Relaxed surfaces of Hf2NbTl (P4/mmm)

Miller indices refer to the conventional cell with roughly a = 3.5 Å, c = 6.8 Å. A slab's termination, or an adsorbate's site, needn't be the most stable one. Unless it was free, the lattice is the bulk crystal's, which may come from another functional.

A (001) slab with Tl3 beyond the crystal's formula (Hf2NbTl4), relaxed in r2SCAN:
7
Lattice="3.5331 0 0 0 3.5331 0 0 0 25.4237" pbc="T T F"
Tl 0 0 7.048
Tl 1.767 1.767 9.29
Hf 0 0 11.16
Nb 1.767 1.767 12.712
Hf 0 0 14.263
Tl 1.767 1.767 16.134
Tl 0 0 18.375
